Relaxed surfaces of Ta2InC (P63/mmc)

Miller indices refer to the conventional cell with roughly a = 3.1 Å, c = 30.0 Å. A slab's termination, or an adsorbate's site, needn't be the most stable one. Unless it was free, the lattice is the bulk crystal's, which may come from another functional.

A (0001) slab with CO added as an adsorbate (C17In16OTa32), relaxed in r2SCAN with the first 32 atoms held:
66
Lattice="6.2753 0 0 -3.1377 5.4346 0 0 0 42.1183" pbc="T T F"
In 1.569 0.906 6.145
In 4.707 0.906 6.145
In 0 3.623 6.145
In 3.138 3.623 6.145
Ta 0 1.812 8.612
Ta 3.138 1.812 8.612
Ta -1.569 4.529 8.612
Ta 1.569 4.529 8.612
C 0 0 9.843
C 3.138 0 9.843
C -1.569 2.717 9.843
C 1.569 2.717 9.843
Ta 1.569 0.906 11.069
Ta 4.707 0.906 11.069
Ta 0 3.623 11.069
Ta 3.138 3.623 11.069
Ta 0 1.812 13.527
Ta 3.138 1.812 13.527
Ta -1.569 4.529 13.527
Ta 1.569 4.529 13.527
C 0 0 14.759
C 3.138 0 14.759
C -1.569 2.717 14.759
C 1.569 2.717 14.759
Ta 1.569 0.906 15.989
Ta 4.707 0.906 15.989
Ta 0 3.623 15.989
Ta 3.138 3.623 15.989
In 0 1.812 18.391
In 3.138 1.812 18.391
In -1.569 4.529 18.391
In 1.569 4.529 18.391
In 0 1.812 21.226
In 3.138 1.812 21.226
In -1.569 4.53 21.226
In 1.569 4.53 21.226
Ta 1.569 0.907 23.629
Ta 4.706 0.907 23.629
Ta 0 3.624 23.63
Ta 3.138 3.624 23.63
C 0 0.001 24.857
C 3.138 0.001 24.857
C -1.569 2.718 24.857
C 1.569 2.718 24.857
Ta 0 1.812 26.086
Ta 3.138 1.812 26.086
Ta -1.569 4.53 26.086
Ta 1.569 4.53 26.086
Ta 1.569 0.907 28.549
Ta 4.706 0.906 28.548
Ta 0 3.624 28.547
Ta 3.137 3.624 28.548
C 0 0.001 29.772
C 3.138 0.001 29.772
C -1.569 2.718 29.769
C 1.569 2.718 29.771
Ta -0.002 1.815 30.995
Ta 3.138 1.814 30.998
Ta -1.568 4.527 30.996
Ta 1.569 4.529 30.995
In 1.564 0.906 33.459
In 4.705 0.908 33.47
In 0.003 3.623 33.48
In 3.141 3.627 33.476
C 1.359 0.902 37.085
O 0.364 0.707 37.579
